Relaxed structures: P2/c InTaO4(110) on Pnma GdAlO3(100)

1 cell of InTaO4(110) on 1 of GdAlO3(100), with [001] along [001]; the film is strained by +1.2% and −2.0% in the plane and +0.5% along its normal. The learned potential PET-MAD placed the film on the substrate, for up to three pairs of terminations. DFT then relaxed up to 6 Å on each side of the interface, with the rest of the substrate held and the rest of the film rigid, and the same atoms of each slab alone.

The strained slab of P2/c InTaO4(110) alone (10 In, 40 O and 10 Ta atoms), relaxed in r2SCAN+rVV10:
60
Lattice="5.2143 0 0 0 7.4027 0 0 0 32" pbc="T T F"
O 2.161 1.961 6.689
O 2.698 5.398 6.761
In 2.495 7.395 7.362
Ta 2.176 3.7 7.453
O 0.462 4.095 7.873
O 4.354 0.588 8.002
O 3.058 3.418 9.07
O 1.452 7.034 9.182
Ta 4.972 0.527 9.729
In 4.925 4.237 9.798
O 0.531 2.241 9.987
O 4 6.092 10.014
O 3.31 0.927 10.794
O 1.521 4.777 10.867
In 2.303 2.741 11.081
Ta 2.345 6.47 11.063
O 0.705 0.003 11.59
O 4.112 3.701 11.767
O 3.082 6.329 12.79
O 1.325 2.628 12.955
Ta 4.891 3.583 13.48
In 4.899 7.292 13.461
O 3.913 1.718 13.72
O 0.474 5.284 13.685
O 3.244 3.947 14.547
O 1.471 0.382 14.584
Ta 2.271 2.083 14.79
In 2.262 5.777 14.808
O 0.617 3.035 15.312
O 4.075 6.74 15.48
O 3.015 1.974 16.519
O 1.258 5.675 16.684
In 4.832 2.937 17.189
Ta 4.824 6.63 17.208
O 0.407 0.929 17.413
O 3.846 4.765 17.448
O 1.405 3.43 18.312
O 3.178 6.994 18.275
In 2.196 1.422 18.537
Ta 2.204 5.13 18.518
O 0.55 6.082 19.04
O 4.009 2.385 19.209
O 2.983 5.016 20.231
O 1.175 1.313 20.4
Ta 4.75 2.246 20.931
In 4.79 5.976 20.912
O 0.357 3.938 21.136
O 3.784 0.383 21.204
O 3.092 2.62 21.975
O 1.345 6.471 21.999
In 2.175 4.475 22.192
Ta 2.116 0.783 22.258
O 0.422 1.675 22.813
O 4.038 5.291 22.922
O 2.73 0.721 23.985
O 1.434 4.618 24.116
Ta 4.933 5.01 24.535
In 4.59 1.315 24.616
O 4.405 3.317 25.231
O 4.941 6.75 25.294
